Relaxed surfaces of Co4GeB (Pnma)

Miller indices refer to the conventional cell with roughly a = 6.2 Å, b = 2.7 Å, c = 14.7 Å. A slab's termination, or an adsorbate's site, needn't be the most stable one. Unless it was free, the lattice is the bulk crystal's, which may come from another functional.

A (011) slab (16 B, 64 Co and 16 Ge atoms), relaxed in r2SCAN:
96
Lattice="6.1021 0 0 0 14.8441 0 0 0 24.6629" pbc="T T F"
Co 3.614 5.019 7.206
Co 5.539 12.443 7.208
Co 6.074 1.062 7.725
Ge 4.612 2.949 7.678
B 4.535 6.873 7.66
Co 0.827 7.136 7.687
Co 3.079 8.485 7.727
Ge 4.541 10.372 7.678
B 4.616 14.296 7.66
Co 2.224 14.56 7.684
Ge 1.382 4.661 7.824
Ge 1.67 12.082 7.822
Co 2.275 2.398 8.011
Co 0.775 9.82 8.013
Co 5.421 5.441 8.68
Co 3.73 12.864 8.68
Co 2.936 6.463 8.894
Co 0.115 13.886 8.894
Co 3.98 0.755 9.067
B 1.492 0.932 9.097
Co 5.173 8.176 9.067
B 1.56 8.353 9.098
Co 0.296 2.935 9.35
Co 2.755 10.357 9.351
Co 3.56 4.24 9.678
Co 5.593 11.663 9.677
B 4.594 6.497 10.205
B 4.559 13.92 10.204
Co 0.852 6.763 10.288
Co 2.199 14.186 10.289
Co 0.014 0.761 10.538
Co 3.037 8.183 10.539
Co 2.247 1.985 10.683
Co 0.804 9.407 10.683
Ge 1.484 4.411 10.81
Ge 1.566 11.833 10.809
Ge 4.534 2.463 10.859
Ge 4.619 9.886 10.86
Co 5.343 4.895 11.25
Co 3.81 12.317 11.25
Co 3.069 6.033 11.493
Co 6.084 13.455 11.493
Co 3.96 0.21 11.806
B 1.576 0.47 11.844
Co 5.193 7.632 11.806
B 1.474 7.892 11.844
Co 0.403 2.57 12.194
Co 2.648 9.993 12.193
Co 3.454 3.818 12.47
Co 5.699 11.241 12.469
B 4.628 5.919 12.819
B 4.526 13.341 12.818
Co 0.909 6.179 12.857
Co 2.143 13.601 12.857
Co 0.018 0.356 13.17
Co 3.033 7.778 13.17
Co 2.292 1.494 13.413
Co 0.759 8.916 13.413
Ge 1.483 3.926 13.803
Ge 1.568 11.348 13.804
Ge 4.536 1.978 13.854
Ge 4.618 9.4 13.853
Co 5.298 4.404 13.98
Co 3.855 11.826 13.98
Co 3.065 5.628 14.124
Co 6.088 13.05 14.125
Co 5.25 7.048 14.375
Co 3.904 14.469 14.374
B 1.508 7.314 14.458
B 1.543 14.736 14.459
Co 0.509 2.148 14.986
Co 2.542 9.571 14.985
Co 3.347 3.454 15.312
Co 5.806 10.876 15.312
B 4.542 5.458 15.565
Co 0.929 5.635 15.596
B 4.611 12.879 15.566
Co 2.122 13.056 15.596
Co 3.166 7.348 15.769
Co 5.987 14.769 15.769
Co 2.372 0.947 15.983
Co 0.681 8.37 15.983
Co 5.327 3.991 16.65
Co 3.827 11.413 16.652
Ge 4.432 1.729 16.841
Ge 4.72 9.15 16.839
Co 3.023 5.326 16.936
Co 0.028 12.749 16.938
Ge 1.562 3.439 16.985
Co 5.275 6.675 16.976
B 1.567 6.938 17.003
Ge 1.49 10.862 16.985
Co 3.878 14.095 16.979
B 1.486 14.359 17.003
Co 0.563 1.368 17.455
Co 2.488 8.792 17.456

A (103) slab (12 B, 48 Co and 12 Ge atoms, net moment 1.5 μB), relaxed in r2SCAN with the first 28 atoms held:
72
Lattice="2.769 0 0 0 23.4051 0 0 0 25.4391" pbc="T T F"
Co 2.077 4.279 10.812
Co 2.077 11.119 10.825
Ge 0.692 16.961 10.833
Co 0.692 22.817 10.821
Co 0.692 2.034 11
Ge 0.692 20.534 11.244
Co 0.692 6.305 11.267
B 2.077 0.66 11.708
Co 2.077 18.689 11.81
Co 0.692 13.047 11.866
Co 2.077 15.131 12.111
Co 0.692 9.488 12.167
B 0.692 4.112 12.269
Ge 2.077 7.643 12.733
Co 2.077 21.873 12.71
Co 2.077 2.739 12.977
Ge 2.077 11.217 13.144
Co 0.692 0.494 13.165
Co 2.077 5.361 13.155
Co 0.692 17.059 13.152
B 0.692 14.748 13.608
Co 0.692 19.585 13.683
Co 2.077 13.365 14.096
B 2.077 18.203 14.171
Co 0.692 4.184 14.624
Co 2.077 9.052 14.614
Co 2.077 15.891 14.627
Ge 0.692 21.734 14.635
Ge 0.692 12.025 6.936
Ge 0.692 15.764 7.11
Co 0.692 18.149 7.067
Co 2.077 22.563 7.127
Co 0.692 1.109 7.429
Co 0.692 20.575 7.387
Co 2.077 13.959 8.013
B 2.077 19.206 8.057
Co 0.692 8.479 8.334
Ge 2.077 2.864 8.442
Co 2.077 10.463 8.393
B 0.692 22.638 8.609
Co 0.692 4.715 8.758
Co 2.077 16.972 8.792
Ge 2.077 6.583 9.057
Co 2.077 0.641 9.341
Co 0.692 12.356 9.344
Co 2.077 21.241 9.275
Co 0.692 19.003 9.474
Co 0.692 14.841 9.834
B 0.692 9.984 9.875
Co 2.077 8.563 10.387
B 2.077 13.478 10.41
Co 0.692 6.857 14.736
Ge 0.692 1.946 15.074
Co 0.692 11.13 15.182
B 2.077 5.473 15.438
Co 2.077 0.072 15.521
Co 0.692 17.824 15.645
Co 2.077 19.937 15.817
Co 0.692 14.176 15.959
B 0.692 8.857 16.09
Co 2.077 3.378 16.608
Co 2.077 7.45 16.623
Ge 2.077 12.415 16.823
Co 0.692 5.407 16.895
Co 2.077 10.041 16.902
Ge 2.077 15.901 17.044
Co 0.692 21.889 17.025
B 0.692 19.56 17.276
Co 0.692 1.109 17.357
B 2.077 23.135 17.607
Co 2.077 18.167 17.73
Co 2.077 20.518 18.374

A (201) slab (16 B, 64 Co and 16 Ge atoms, net moment 2.1 μB), relaxed in r2SCAN with the first 35 atoms held:
96
Lattice="2.769 0 0 0 29.7985 0 0 0 25.9953" pbc="T T F"
Co 0.692 8.682 10.993
Co 2.077 10.794 10.999
B 0.692 16.05 11.012
Co 0.692 4.73 11.377
Co 2.077 6.842 11.383
B 2.077 29.273 11.364
Co 0.692 18.378 11.639
Co 0.692 0.984 11.695
Ge 0.692 12.576 11.74
Co 2.077 23.386 11.947
Ge 0.692 25.61 12.13
Co 2.077 20.759 12.349
Co 0.692 28.215 12.379
B 2.077 8.913 12.507
Co 2.077 16.445 12.491
Co 0.692 14.603 12.871
B 0.692 22.135 12.855
Co 2.077 2.833 12.983
Co 0.692 10.289 13.013
Ge 2.077 5.438 13.232
Co 0.692 7.662 13.415
Ge 2.077 18.472 13.622
Co 2.077 0.266 13.667
Co 2.077 12.671 13.723
B 0.692 1.775 13.998
Co 0.692 24.206 13.979
Co 2.077 26.318 13.985
B 2.077 14.998 14.35
Co 0.692 20.254 14.363
Co 2.077 22.366 14.369
Co 0.692 4.103 14.625
Co 0.692 16.508 14.681
Ge 0.692 28.1 14.726
Co 2.077 9.111 14.934
Ge 0.692 11.336 15.117
Ge 2.077 4.221 6.944
Co 2.077 1.736 7.055
Ge 2.077 17.06 7.622
Co 0.692 6.173 7.686
Co 2.077 28.95 7.817
B 0.692 0.62 7.994
Co 2.077 11.612 7.986
Co 0.692 23.028 8.092
Co 2.077 24.996 8.214
Ge 0.692 26.941 8.206
Co 0.692 18.977 8.333
Co 2.077 21.114 8.4
Co 0.692 2.901 8.592
B 2.077 13.882 8.675
Co 0.692 15.311 8.731
Ge 0.692 9.877 8.89
Co 2.077 7.76 9.018
Co 2.077 5.133 9.364
Co 0.692 12.78 9.434
Co 2.077 0.948 9.526
B 2.077 23.168 9.595
B 0.692 6.539 9.943
Co 0.692 28.827 9.861
Co 2.077 17.133 10.004
Co 0.692 24.582 10.087
Ge 2.077 19.683 10.215
Co 0.692 21.876 10.425
Ge 2.077 2.958 10.644
Co 2.077 26.946 10.574
Co 2.077 14.577 10.709
Co 2.077 6.453 15.298
Co 2.077 2.229 15.481
Co 0.692 13.991 15.461
B 2.077 24.502 15.47
Co 0.692 0.314 15.838
B 0.692 7.858 15.833
Co 2.077 18.442 15.959
Co 0.692 25.878 16.01
Ge 2.077 20.938 16.233
Co 0.692 23.218 16.325
Co 2.077 15.839 16.619
Co 2.077 28.141 16.75
Co 0.692 9.864 16.944
Co 2.077 12.092 16.949
B 0.692 17.422 16.997
Ge 2.077 4.11 17.061
Co 0.692 6.059 17.186
B 2.077 0.623 17.384
Co 2.077 7.991 17.351
Co 0.692 2.096 17.532
Co 0.692 19.703 17.764
Co 2.077 24.721 17.875
Ge 0.692 13.763 17.976
B 2.077 10.334 18.218
Co 2.077 22.095 18.252
Ge 0.692 26.753 18.335
Co 0.692 29.278 18.29
Co 2.077 17.884 18.444
B 0.692 23.418 18.398
Co 0.692 15.973 18.604
Co 0.692 11.502 18.921

A (014) slab (20 B, 80 Co and 20 Ge atoms), relaxed in r2SCAN:
120
Lattice="6.1021 0 0 0 18.3127 0 0 0 24.711" pbc="T T F"
Ge 4.643 10.087 6.989
Ge 1.611 3.484 7.342
Co 3.867 7.774 7.44
B 1.814 7.877 7.419
Co 2.347 9.778 7.404
Co 3.746 12.257 7.37
Co 2.869 14.482 7.492
Co 2.624 1.214 7.609
B 4.437 5.861 7.587
Co 2.93 16.936 7.654
Co 2.254 5.891 7.801
Co 3.847 3.931 7.933
Ge 1.483 11.971 7.898
Ge 4.725 0.177 7.984
Co 0.078 7.098 8.199
Co 5.697 2.363 8.336
B 1.223 15.984 8.259
Co 6.057 4.796 8.427
Co 0.318 9.504 8.401
Co 5.194 15.961 8.422
Co 0.875 17.923 8.417
B 4.637 14.001 8.452
Co 0.828 14.12 8.804
Co 5.431 12.119 8.912
Co 2.229 7.974 9.365
Co 3.542 10.652 9.404
Ge 1.548 1.679 9.636
Co 4.026 6.035 9.559
B 1.34 6.141 9.565
Ge 4.546 8.499 9.552
Co 3.058 13.01 9.589
Co 3.004 15.401 9.574
B 4.646 4.032 9.736
Co 2.899 17.982 9.801
Co 2.143 4.21 9.851
Co 3.827 2.18 9.969
Co 0.816 16.308 10.317
Co 5.529 0.54 10.462
Ge 1.458 10.024 10.479
Co 5.182 14.218 10.501
B 1.553 14.45 10.669
Ge 4.643 16.675 10.696
Co 6.097 2.975 10.757
Co 6.069 5.297 10.815
Co 0.281 7.738 10.778
B 4.588 12.278 10.772
Co 0.893 12.481 10.895
Co 5.342 10.404 11.027
Co 2.231 6.297 11.441
Co 3.421 8.878 11.621
Co 3.911 4.243 11.674
Co 3.028 11.321 11.718
Ge 1.511 18.26 11.744
B 1.543 4.43 11.829
B 4.519 2.267 11.865
Ge 4.485 6.719 11.937
Co 3.029 13.661 11.883
Co 2.189 2.462 12.016
Co 2.664 16.15 11.971
Co 3.798 0.405 12.204
Co 0.747 14.613 12.507
Co 5.24 12.556 12.695
Co 5.716 17.18 12.74
Co 6.08 1.357 12.828
Ge 1.434 8.298 12.773
B 1.468 12.751 12.845
B 4.594 10.587 12.881
Co 6.079 3.697 12.992
Co 0.86 10.775 13.036
Ge 4.562 15.071 12.965
Co 0.37 6.14 13.089
Co 5.282 8.72 13.269
Co 2.291 4.614 13.683
Co 3.945 2.537 13.815
B 1.538 2.74 13.938
Co 3.332 7.279 13.932
Co 3.018 9.72 13.895
B 4.604 0.568 14.041
Co 3.046 12.043 13.953
Ge 1.592 16.656 14.015
Co 2.131 0.799 14.21
Ge 4.509 4.993 14.231
Co 2.479 14.478 14.248
Co 3.867 17.022 14.393
Co 0.776 12.838 14.741
Co 5.194 10.808 14.859
Co 5.95 15.349 14.909
B 1.594 10.985 14.974
Co 0.007 2.008 15.121
B 4.391 8.877 15.145
Ge 4.599 13.338 15.074
Co 6.055 17.93 15.137
Ge 1.495 6.519 15.157
Co 0.975 8.983 15.151
Co 0.491 4.366 15.306
Co 5.28 7.044 15.345
Co 2.38 2.899 15.799
Co 3.88 0.898 15.907
B 1.586 1.017 16.258
Co 3.369 5.515 16.309
Co 3.006 10.222 16.283
Co 3.926 15.408 16.294
Co 2.144 17.37 16.289
Co 2.646 12.654 16.375
Co 3.129 7.92 16.511
B 4.275 17.346 16.451
Ge 1.674 14.841 16.726
Ge 4.534 3.047 16.811
Co 0.796 11.086 16.777
Co 5.305 9.127 16.909
B 1.386 9.157 17.123
Co 5.675 13.804 17.102
Co 5.981 16.394 17.056
Co 5.921 0.536 17.218
Co 0.694 2.761 17.34
Co 5.398 5.24 17.307
B 4.865 7.141 17.291
Co 0.817 7.244 17.27
Ge 4.662 11.534 17.367
Ge 1.592 4.931 17.721

A (205) slab (20 B, 80 Co and 20 Ge atoms, net moment 3.8 μB), relaxed in r2SCAN with the first 50 atoms held:
120
Lattice="2.769 0 0 0 42.209 0 0 0 26.3458" pbc="T T F"
Ge 2.077 20.973 10.903
Ge 0.692 8.003 11.227
Co 0.692 26.791 11.437
Co 2.077 31.625 11.431
B 0.692 37.287 11.499
Co 0.692 13.836 11.743
B 0.692 24.448 11.683
Co 0.692 0.441 11.883
Co 0.692 4.012 11.903
Ge 0.692 11.525 11.958
Co 2.077 23.027 12.045
Co 0.692 33.602 12.066
Co 2.077 35.855 12.081
Co 0.692 16.432 12.157
Co 2.077 18.685 12.172
Co 0.692 29.259 12.193
Co 2.077 6.066 12.335
Ge 2.077 40.761 12.28
Co 2.077 9.637 12.355
Co 2.077 38.45 12.495
B 2.077 27.838 12.555
B 2.077 15 12.738
Co 0.692 20.662 12.807
Co 2.077 25.495 12.801
Ge 2.077 2.074 13.011
Ge 0.692 31.313 13.335
Co 0.692 7.892 13.545
Co 2.077 12.726 13.539
B 0.692 18.387 13.607
B 0.692 5.549 13.791
Co 0.692 37.146 13.851
Co 0.692 23.751 13.991
Co 0.692 27.322 14.011
Ge 0.692 34.835 14.066
Co 2.077 4.128 14.153
Co 0.692 14.703 14.174
Co 2.077 16.956 14.189
Co 0.692 10.36 14.301
Co 0.692 39.742 14.265
Co 2.077 41.995 14.28
Ge 2.077 21.862 14.388
Co 2.077 29.376 14.443
Co 2.077 32.947 14.463
Co 2.077 19.551 14.603
B 2.077 8.939 14.663
B 2.077 38.31 14.847
Co 0.692 1.763 14.915
Co 2.077 6.596 14.909
Ge 2.077 25.384 15.119
Ge 0.692 12.414 15.443
Ge 0.692 3.323 7.014
Co 0.692 22.494 7.285
Ge 0.692 7.054 7.553
Co 0.692 9.471 7.594
B 0.692 19.824 7.826
Co 2.077 14.098 7.992
Co 2.077 18.428 7.955
Co 2.077 5.143 8.053
Co 0.692 12.032 8.099
Co 0.692 24.782 8.139
Co 2.077 1.688 8.304
B 2.077 10.601 8.524
Co 0.692 16.103 8.468
Co 2.077 21.015 8.511
B 2.077 23.356 8.457
Ge 0.692 26.971 9.018
Co 2.077 8.327 9.214
Co 0.692 3.524 9.392
B 0.692 13.891 9.438
B 0.692 1.019 9.671
Ge 0.692 30.437 9.688
Co 0.692 32.799 9.744
Co 0.692 19.303 9.869
Co 0.692 22.859 9.883
Co 0.692 5.992 10.014
Co 0.692 10.243 9.992
Co 2.077 12.461 10.033
Co 2.077 41.785 9.998
Co 2.077 37.479 10.07
Ge 2.077 17.388 10.157
Co 2.077 24.953 10.246
Co 0.692 35.388 10.168
Co 2.077 15.115 10.335
Co 2.077 28.569 10.276
B 2.077 4.611 10.479
B 2.077 33.953 10.614
Co 0.692 39.472 10.603
Co 2.077 2.177 10.717
Co 0.692 31.217 15.63
Co 2.077 36.124 15.743
B 0.692 41.638 15.729
B 0.692 28.793 15.868
Co 0.692 18.188 15.966
Co 0.692 4.871 16.072
Co 0.692 8.442 16.081
Co 2.077 40.208 16.182
Co 2.077 10.431 16.298
Co 2.077 14.095 16.252
Co 0.692 20.975 16.285
Co 2.077 23.204 16.333
Co 2.077 27.409 16.318
Co 0.692 33.816 16.348
Co 0.692 38.116 16.275
Co 2.077 0.588 16.6
Ge 2.077 2.959 16.652
Ge 0.692 15.905 16.69
B 2.077 32.374 16.678
B 2.077 19.517 16.83
Co 2.077 29.875 16.955
Co 0.692 25.13 17.143
Ge 2.077 6.686 17.295
Co 2.077 17.55 17.839
B 0.692 22.876 17.795
Co 0.692 31.706 18.045
Co 2.077 21.453 18.201
Co 0.692 19.458 18.308
Co 0.692 28.244 18.283
Co 2.077 23.963 18.754
Ge 2.077 26.358 18.832
Ge 2.077 30.061 19.329

A (205) slab (20 B, 80 Co and 20 Ge atoms, net moment 4.7 μB), relaxed in r2SCAN with the first 55 atoms held:
120
Lattice="2.769 0 0 0 42.209 0 0 0 27.346" pbc="T T F"
Co 2.077 6.066 11.227
B 2.077 27.838 11.446
Co 2.077 38.45 11.387
B 2.077 15 11.63
Co 0.692 20.662 11.699
Co 2.077 25.495 11.692
Ge 2.077 2.074 11.903
Ge 0.692 31.313 12.227
Co 0.692 7.892 12.437
Co 2.077 12.726 12.431
B 0.692 18.387 12.499
B 0.692 5.549 12.683
Co 0.692 37.146 12.743
Co 0.692 23.751 12.883
Co 0.692 27.322 12.903
Co 2.077 4.128 13.045
Ge 0.692 34.835 12.958
Co 0.692 14.703 13.066
Co 2.077 16.956 13.081
Co 0.692 10.36 13.193
Co 0.692 39.742 13.157
Co 2.077 41.995 13.172
Ge 2.077 21.862 13.28
Co 2.077 29.376 13.335
Co 2.077 32.947 13.355
Co 2.077 19.551 13.495
B 2.077 8.939 13.555
B 2.077 38.31 13.739
Co 0.692 1.763 13.807
Co 2.077 6.596 13.801
Ge 2.077 25.384 14.011
Ge 0.692 12.414 14.335
Co 0.692 31.202 14.545
Co 2.077 36.036 14.539
B 0.692 41.697 14.608
B 0.692 28.859 14.791
Co 0.692 18.247 14.851
Co 0.692 4.852 14.991
Co 0.692 8.423 15.011
Ge 0.692 15.936 15.066
Co 2.077 27.438 15.153
Co 0.692 38.012 15.174
Co 2.077 40.266 15.189
Co 0.692 20.843 15.265
Co 2.077 23.096 15.28
Co 0.692 33.67 15.301
Ge 2.077 2.963 15.388
Co 2.077 10.477 15.443
Co 2.077 14.047 15.464
Co 2.077 0.652 15.603
B 2.077 32.249 15.663
B 2.077 19.411 15.847
Co 0.692 25.072 15.915
Co 2.077 29.906 15.909
Ge 2.077 6.485 16.119
Co 2.077 1.653 7.277
Ge 0.692 26.64 7.977
Co 0.692 3.432 8.199
Ge 0.692 30.425 8.478
B 0.692 0.99 8.585
Co 0.692 32.818 8.599
Co 2.077 41.752 8.886
Co 2.077 37.437 9.018
Co 0.692 5.861 9.142
Co 2.077 28.511 9.113
Co 0.692 35.365 9.105
B 2.077 4.471 9.345
Co 2.077 24.979 9.273
B 2.077 33.929 9.54
Co 0.692 39.438 9.478
Co 2.077 2.195 9.616
Ge 0.692 8.039 10.005
Co 2.077 31.623 10.209
Co 0.692 26.822 10.34
B 0.692 37.234 10.46
Ge 0.692 11.52 10.707
Co 0.692 13.882 10.736
B 0.692 24.34 10.653
Co 0.692 0.415 10.775
Co 0.692 3.972 10.834
Co 2.077 22.907 10.992
Co 0.692 29.279 11.012
Co 0.692 33.55 10.997
Co 2.077 35.791 11.035
Co 2.077 18.604 11.085
Ge 2.077 40.728 11.137
Co 0.692 16.478 11.177
Co 2.077 9.645 11.253
Co 0.692 12.316 16.631
Co 2.077 17.227 16.743
B 0.692 22.751 16.737
Ge 0.692 35.485 16.69
B 0.692 9.891 16.867
Co 0.692 31.684 17.038
Co 0.692 41.462 16.953
Co 2.077 21.317 17.179
Co 0.692 28.223 17.152
Co 2.077 37.313 17.156
Co 0.692 2.07 17.282
Co 2.077 4.298 17.337
Co 2.077 8.506 17.32
Co 0.692 14.914 17.349
Co 0.692 19.221 17.277
Co 2.077 23.923 17.596
Ge 2.077 26.313 17.606
B 2.077 13.473 17.681
Ge 0.692 39.141 17.688
B 2.077 0.596 17.81
Co 2.077 10.971 17.955
Co 0.692 6.219 18.144
Ge 2.077 29.999 18.285
B 0.692 3.958 18.802
Co 2.077 40.817 18.806
Co 0.692 12.801 19.046
Co 2.077 2.531 19.197
Co 0.692 0.526 19.28
Co 0.692 9.336 19.279
Co 2.077 5.052 19.755
Ge 2.077 7.45 19.835
Ge 2.077 11.153 20.329

A (103) slab (12 B, 48 Co and 12 Ge atoms, net moment 1.5 μB), relaxed in r2SCAN with the first 28 atoms held:
72
Lattice="2.769 0 0 0 23.4051 0 0 0 26.4802" pbc="T T F"
Co 0.692 2.034 11
Ge 0.692 20.534 11.244
Co 0.692 6.305 11.267
B 2.077 0.66 11.708
Co 2.077 18.689 11.81
Co 0.692 13.047 11.866
Co 2.077 15.131 12.111
Co 0.692 9.488 12.167
B 0.692 4.112 12.269
Ge 2.077 7.643 12.733
Co 2.077 21.873 12.71
Co 2.077 2.739 12.977
Ge 2.077 11.217 13.144
Co 0.692 0.494 13.165
Co 2.077 5.361 13.155
Co 0.692 17.059 13.152
B 0.692 14.748 13.608
Co 0.692 19.585 13.683
Co 2.077 13.365 14.096
B 2.077 18.203 14.171
Co 0.692 4.184 14.624
Co 2.077 9.052 14.614
Co 2.077 15.891 14.627
Ge 0.692 21.734 14.635
Co 0.692 6.807 14.802
Ge 0.692 1.902 15.046
Co 0.692 11.078 15.069
B 2.077 5.433 15.51
Ge 0.692 11.894 7.015
Ge 0.692 15.741 7.123
Co 0.692 18.148 7.064
Co 2.077 22.575 7.144
Co 0.692 1.127 7.434
Co 0.692 20.58 7.397
Co 2.077 13.89 7.968
B 2.077 19.205 8.058
Ge 2.077 2.913 8.381
Co 2.077 10.299 8.492
B 0.692 22.656 8.623
Co 0.692 4.777 8.772
Co 2.077 16.969 8.776
Ge 2.077 6.631 9.106
Co 2.077 0.675 9.343
Co 0.692 12.324 9.348
Co 2.077 21.25 9.286
Co 0.692 18.999 9.479
Co 0.692 14.811 9.791
B 0.692 9.982 9.966
Co 2.077 8.588 10.318
B 2.077 13.461 10.398
Co 2.077 4.21 10.817
Ge 0.692 16.92 10.789
Co 0.692 22.843 10.833
Co 2.077 11.171 10.861
Co 2.077 0.066 15.618
Co 0.692 17.802 15.643
Co 0.692 14.247 15.949
Co 2.077 19.929 15.867
B 0.692 8.825 16.089
Co 2.077 3.333 16.601
Co 2.077 7.436 16.667
Ge 2.077 12.399 16.692
Co 2.077 10.045 16.86
Co 0.692 21.805 16.925
Co 0.692 5.366 16.952
Ge 2.077 15.995 17.063
Co 0.692 1.116 17.405
B 0.692 19.589 17.405
Co 2.077 18.225 17.728
B 2.077 23.106 17.837
Co 2.077 20.722 18.458
Co 0.692 22.578 19.203

A (101) slab (8 B, 32 Co and 8 Ge atoms, net moment 2.3 μB), relaxed in r2SCAN with the first 18 atoms held:
48
Lattice="2.769 0 0 0 15.8087 0 0 0 25.5199" pbc="T T F"
Co 0.692 4.963 10.704
B 2.077 9.283 11.023
Co 0.692 10.73 11.26
Co 2.077 13.203 11.508
Co 0.692 1.344 11.724
B 2.077 15.608 11.684
Co 0.692 8.227 12.151
Ge 2.077 6.008 12.392
Co 2.077 3.403 12.639
Co 0.692 14.761 12.881
Ge 0.692 12.156 13.128
Co 2.077 9.937 13.369
Co 2.077 1.011 13.796
B 0.692 2.556 13.836
Co 0.692 4.961 14.012
Co 2.077 7.434 14.26
B 0.692 8.881 14.497
Co 2.077 13.201 14.816
Co 2.077 1.013 7.159
Ge 0.692 9.526 7.379
Co 2.077 7.509 7.887
B 0.692 0.098 8.276
Co 0.692 2.598 8.287
Co 2.077 14.448 8.362
Co 2.077 4.927 8.621
B 0.692 6.371 8.9
Co 2.077 10.711 9.088
Ge 0.692 12.629 9.372
Co 2.077 0.907 9.608
Co 0.692 8.726 9.629
Ge 2.077 3.088 10.301
Co 2.077 6.993 10.319
Co 0.692 14.893 10.358
Co 2.077 3.271 15.162
Co 0.692 11.171 15.201
Ge 0.692 15.077 15.219
Co 0.692 1.448 15.912
Co 2.077 9.438 15.891
Ge 2.077 5.535 16.148
Co 0.692 7.453 16.432
B 2.077 11.793 16.62
Co 0.692 13.237 16.899
B 2.077 2.257 17.244
Co 0.692 3.716 17.158
Co 2.077 15.566 17.233
Co 0.692 10.655 17.633
Ge 2.077 8.638 18.141
Co 0.692 1.342 18.36

A (201) slab (16 B, 64 Co and 16 Ge atoms, net moment 0.5 μB), relaxed in r2SCAN with the first 43 atoms held:
96
Lattice="2.769 0 0 0 29.7985 0 0 0 27.7415" pbc="T T F"
Co 0.692 14.603 11.229
Co 2.077 2.833 11.34
Co 0.692 10.289 11.37
Ge 2.077 5.438 11.589
Co 0.692 7.662 11.772
Co 2.077 0.266 12.025
Ge 2.077 18.472 11.98
Co 2.077 12.671 12.081
Co 0.692 24.206 12.336
Co 2.077 26.318 12.343
B 0.692 1.775 12.356
B 2.077 14.998 12.708
Co 0.692 20.254 12.721
Co 2.077 22.366 12.727
Co 0.692 4.103 12.983
Co 0.692 16.508 13.039
Ge 0.692 28.1 13.084
Co 2.077 9.111 13.291
Ge 0.692 11.336 13.474
Co 2.077 6.485 13.693
Co 0.692 13.941 13.723
Co 2.077 2.171 13.835
B 2.077 24.437 13.85
Co 0.692 0.328 14.215
B 0.692 7.861 14.199
Co 2.077 18.357 14.327
Co 0.692 25.813 14.357
Ge 2.077 20.962 14.576
Co 0.692 23.186 14.759
Ge 2.077 4.198 14.966
Co 2.077 15.79 15.011
Co 2.077 28.195 15.067
Co 0.692 9.932 15.323
Co 2.077 12.044 15.329
B 0.692 17.299 15.342
B 2.077 0.724 15.694
Co 0.692 5.98 15.707
Co 2.077 8.091 15.713
Co 0.692 2.234 16.025
Co 0.692 19.627 15.969
Ge 0.692 13.825 16.07
Co 2.077 24.635 16.277
Ge 0.692 26.86 16.461
Co 0.692 2.81 7.096
Ge 0.692 9.855 7.356
Co 2.077 7.775 7.47
Co 2.077 5.085 7.699
Co 2.077 0.881 7.839
B 0.692 6.453 8.231
Co 0.692 28.818 8.324
Co 2.077 17.1 8.479
Ge 2.077 2.933 9.013
Co 2.077 14.525 9.189
Co 2.077 27.085 9.233
Co 2.077 10.702 9.257
Co 0.692 8.636 9.41
B 0.692 15.973 9.383
Co 0.692 4.716 9.741
Co 2.077 6.795 9.745
B 2.077 29.293 9.763
Ge 0.692 12.546 9.874
Co 0.692 18.428 9.901
Co 0.692 1.023 10.001
Ge 0.692 25.353 10.143
Co 2.077 23.326 10.456
Co 2.077 20.639 10.694
Co 0.692 28.216 10.794
B 2.077 8.917 10.906
Co 2.077 16.507 10.851
B 0.692 22.022 11.198
Co 2.077 21.946 16.738
Co 0.692 29.477 16.742
Co 2.077 17.752 16.782
B 2.077 10.124 16.888
B 0.692 23.36 17.127
Co 0.692 15.82 17.166
Co 2.077 4.165 17.331
Co 0.692 11.534 17.333
Co 0.692 8.771 17.578
Ge 2.077 6.585 17.803
Co 2.077 1.551 18.009
B 0.692 2.962 17.965
Co 2.077 13.832 18.11
Ge 2.077 19.784 18.198
Co 0.692 25.548 18.309
Co 2.077 27.717 18.314
B 2.077 16.348 18.627
Co 2.077 23.691 18.634
Co 0.692 17.795 18.83
Co 0.692 21.63 18.856
Ge 0.692 29.638 19.207
Co 0.692 15.198 19.513
B 2.077 25.892 19.823
Co 0.692 27.311 20.189
Co 0.692 24.587 20.563
Ge 2.077 22.516 20.731
